Relaxed point defects in Hf3SiC (Cmcm)

Each is one defect in a periodic cell, named by the atoms that it adds and removes. Nearby atoms may have rearranged, and its site needn't be the most stable one. Unless it was free, the lattice is the bulk crystal's, which may come from another functional.

Co in place of one Hf atom (C12CoHf35Si12), relaxed in PBEsol:
60
Lattice="-10.1766 0 0 5.0883 5.4845 8.645 0 21.938 17.2901" pbc="T T T"
Hf -6.804 4.019 3.864
Hf -3.373 4.019 3.864
Hf 0 4.032 3.941
C -8.485 5.47 4.334
C -5.088 5.452 4.305
C -1.692 5.47 4.334
Hf -5.088 4.901 6.48
Hf -1.709 4.879 6.501
Hf 1.709 4.879 6.501
Hf 0 6.94 8.205
Hf -6.757 6.968 8.195
Hf -3.419 6.968 8.195
C 0 10.947 8.643
C -5.088 5.514 8.654
C -1.709 5.511 8.656
C 1.709 5.511 8.656
C -6.749 10.932 8.65
C -3.428 10.932 8.65
Hf -1.71 9.502 9.076
Hf 1.71 9.502 9.076
Co -5.088 9.741 9.241
Si -3.519 8.315 10.734
Si 3.519 8.315 10.734
Si 0 8.233 10.805
Hf -6.757 11.524 10.803
Hf -3.419 11.524 10.803
Hf 0 11.551 10.792
Si -8.467 13.66 10.794
Si -5.088 13.692 10.804
Si -1.709 13.66 10.794
Hf -6.793 15.008 12.523
Hf -3.384 15.008 12.523
Hf 0 15.006 12.496
C -8.483 16.448 12.971
C -1.693 16.448 12.971
C -5.088 16.45 12.978
Hf -5.088 12.411 13.403
Hf -1.705 12.397 13.38
Hf 1.705 12.397 13.38
Si 0 13.673 15.019
Si -3.386 13.721 15.121
Si 3.386 13.721 15.121
Hf -5.088 15.829 15.129
Hf -1.649 15.796 15.144
Hf 1.649 15.796 15.144
Si -5.088 19.203 15.162
Hf -6.815 17.867 16.848
Hf -3.361 17.867 16.848
Hf 0 17.831 16.855
Hf -1.698 20.509 17.732
Hf 1.698 20.509 17.732
Hf -5.088 20.517 17.753
Hf 0 22.514 19.468
Hf -6.834 22.622 19.456
Hf -3.342 22.622 19.456
Hf -5.088 23.369 22.07
Hf -1.7 23.381 22.071
Hf 1.7 23.381 22.071
Si -3.407 24.708 23.781
Si 3.407 24.708 23.781

Co in place of one Si atom (C12CoHf36Si11), relaxed in PBEsol:
60
Lattice="-10.1766 0 0 5.0883 5.4845 8.645 0 21.938 17.2901" pbc="T T T"
Si -8.481 2.722 2.161
Si -5.088 2.73 2.161
Si -1.695 2.722 2.161
Hf -6.796 4.044 3.875
Hf -3.381 4.044 3.875
Hf 0 4.037 3.886
Hf -5.088 4.885 6.475
Hf -1.703 4.864 6.489
Hf 1.703 4.864 6.489
Hf -6.789 6.926 8.21
Hf -3.388 6.926 8.21
Hf 0 6.923 8.217
C -5.088 5.501 8.631
C 0 10.968 8.654
Hf -5.088 9.522 9.081
Hf -1.707 9.528 9.093
Hf 1.707 9.528 9.093
Hf 0 11.585 10.806
Hf -6.68 11.652 10.806
Hf -3.497 11.652 10.806
Si -8.48 13.687 10.806
Si -1.697 13.687 10.806
Hf -6.727 14.981 12.486
Hf -3.45 14.981 12.486
Hf 0 14.999 12.531
C -3.395 10.98 12.966
C 0 10.968 12.959
C 3.395 10.98 12.966
C -8.476 16.44 12.965
C -1.7 16.44 12.965
C -5.088 16.47 12.982
Hf -5.088 12.413 13.434
Hf -1.702 12.406 13.416
Hf 1.702 12.406 13.416
Si -3.395 13.733 15.144
Si 0 13.722 15.131
Si 3.395 13.733 15.144
Hf -1.703 15.833 15.123
Hf 1.703 15.833 15.123
Hf -5.088 15.854 15.137
Hf -6.79 17.891 16.841
Hf -3.386 17.891 16.841
Hf 0 17.898 16.824
C -1.693 16.464 17.292
C 1.693 16.464 17.292
C -6.788 21.924 17.292
C -3.388 21.924 17.292
Hf -5.088 20.484 17.726
Hf -1.639 20.466 17.771
Hf 1.639 20.466 17.771
Co 0 19.241 19.451
Hf -6.797 22.532 19.451
Hf -3.38 22.532 19.451
Hf 0 22.554 19.451
Hf -5.088 23.376 22.041
Hf -1.7 23.379 22.048
Hf 1.7 23.379 22.048
Si -3.395 24.702 23.759
Si 0 24.691 23.771
Si 3.395 24.702 23.759

Co in place of one C atom (C11CoHf36Si12), relaxed in PBEsol:
60
Lattice="-10.1766 0 0 5.0883 5.4845 8.645 0 21.938 17.2901" pbc="T T T"
C -6.743 0 0
C -3.433 0 0
Co 0 0 0
Si -8.444 2.763 2.18
Si -1.732 2.763 2.18
Hf -6.79 4.043 3.906
Hf -3.387 4.043 3.906
Hf 0 4.025 3.878
C -8.483 5.489 4.327
C -1.693 5.489 4.327
Hf -5.088 4.797 6.417
Hf -1.642 4.85 6.475
Hf 1.642 4.85 6.475
Si -5.088 8.202 6.503
Hf 0 6.941 8.181
Hf -6.935 6.995 8.206
Hf -3.241 6.995 8.206
C -6.777 10.969 8.645
C -3.4 10.969 8.645
C 0 10.969 8.645
Hf -5.088 9.511 9.097
Hf -1.702 9.53 9.076
Hf 1.702 9.53 9.076
Si 0 8.257 10.821
Hf 0 11.54 10.808
Hf -6.756 11.581 10.809
Hf -3.421 11.581 10.809
Si -8.509 13.646 10.845
Si -1.668 13.646 10.845
Hf -6.799 15.001 12.523
Hf -3.378 15.001 12.523
Hf 0 15.018 12.524
C 0 10.987 12.967
C -5.088 16.435 12.969
Hf -5.088 12.404 13.411
Hf -1.71 12.421 13.412
Hf 1.71 12.421 13.412
Si -3.421 13.777 15.09
Si 3.421 13.777 15.09
Hf -1.668 15.841 15.127
Hf 1.668 15.841 15.127
Hf -5.088 15.883 15.127
Si -5.088 19.166 15.114
Hf 0 17.911 16.838
Hf -6.791 17.892 16.859
Hf -3.386 17.892 16.859
Hf -1.847 20.427 17.73
Hf 1.847 20.427 17.73
Hf -5.088 20.481 17.754
Si 0 19.22 19.432
Hf -6.73 22.573 19.46
Hf -3.447 22.573 19.46
Hf 0 22.625 19.518
C -3.395 21.933 21.608
C 3.395 21.933 21.608
Hf -1.702 23.379 22.029
Hf 1.702 23.379 22.029
Hf -5.088 23.397 22.057
Si -3.356 24.659 23.755
Si 3.356 24.659 23.755
